SrAuSn (P4/nmm)

SrAuSn was built from SrRhSn (P4/nmm; itself a constructed crystal) by replacing Rh by Au.

Structure relaxed by r2SCAN in our DFT code. Relaxed separately: the hybrid HSE06 (our DFT code).

Computing times, on virtual CPUs of a shared AMD EPYC server
Method | k-points | One run
r2SCAN (our DFT code) | 8×8×5 | 48 s on 1 CPU
r2SCAN+SOC (our DFT code) | 8×8×5 | 86 s on 2 CPUs
HISS (our DFT code) | 7×7×4 | 52 s on 4 CPUs
HSE06 (our DFT code) | 7×7×4 | 53 s on 4 CPUs
One run is the wall time to compute the 6-atom cell from scratch, at fixed geometry with those k-points, plus any analysis of its bands, orbitals and charges, which differs between methods.

The plasma energy is the unscreened one, from the bands' slopes on the Fermi surface, which was sampled on a fine grid of its own, and not on the k-mesh. It is not the plasmon's energy, which is shifted by transitions between bands. Among metals that have been measured, Drude fits to optical data mostly come within 10% of such values for simple and noble metals. They are up to about 40% lower for transition metals and their compounds, and lower still for strongly correlated ones. The mean over directions is a root mean square, and can be far from the value in any one direction: here the values in the basal plane and along c differ by a factor of up to 2.7. Spin-orbit coupling can matter with Au: in tests on metals with 5d elements, it lowered the plasma energy by 5% typically and 17% at most. The product ρλ of resistivity and mean free path follows from the Fermi surface alone, which was sampled on a fine grid of its own, and not on the k-mesh. It assumes one mean free path λ for all electrons, and gives neither ρ nor λ by itself. The smaller it is, the less resistivity a thin film's or wire's surfaces add. As a guide to real films it is rough: among metals that have been measured, fits to resistivity against thickness match it for some, and are larger for most, at times tenfold. The mean over directions is a harmonic one, and can be far from the value in any one direction: here the values in the basal plane and along c differ by a factor of up to 6.9. Spin-orbit coupling can matter with Au: in tests on W and Pt, it raised ρλ by 10 to 25%. HSE06 tends to make a metal's bands too wide and its moments too large, so a GGA is often nearer to measurement.

Method | Formation energy (eV/atom) | Volume per atom (Å³) | Drude plasma energy (mean over directions), in eV | Resistivity times mean free path, ρλ (mean over directions), in 10⁻¹⁶ Ω m²
r2SCAN | −0.666 | 28.48 | 4.08 | 18.0
HSE06 | −0.613 | 28.56 | n/a | n/a

It has no band gap in r2SCAN. It has none in HISS or HSE06 either.

At 0 K, PBEsol in our DFT code finds an imaginary vibration in a supercell of 108 atoms, which may only come from too few k-points, though PBEsol in the program VASP finds no imaginary vibration at the zone centre.

The crystal is tetragonal (P4/nmm). Its primitive cell in POSCAR format:
SrAuSn
1.0
4.8394 0 0
0 4.8394 0
0 0 7.2955
Sr Au Sn
2 2 2
Direct
0.5 0 0.3061
0 0.5 0.6939
0 0 0
0.5 0.5 0
0.5 0 0.7925
0 0.5 0.2075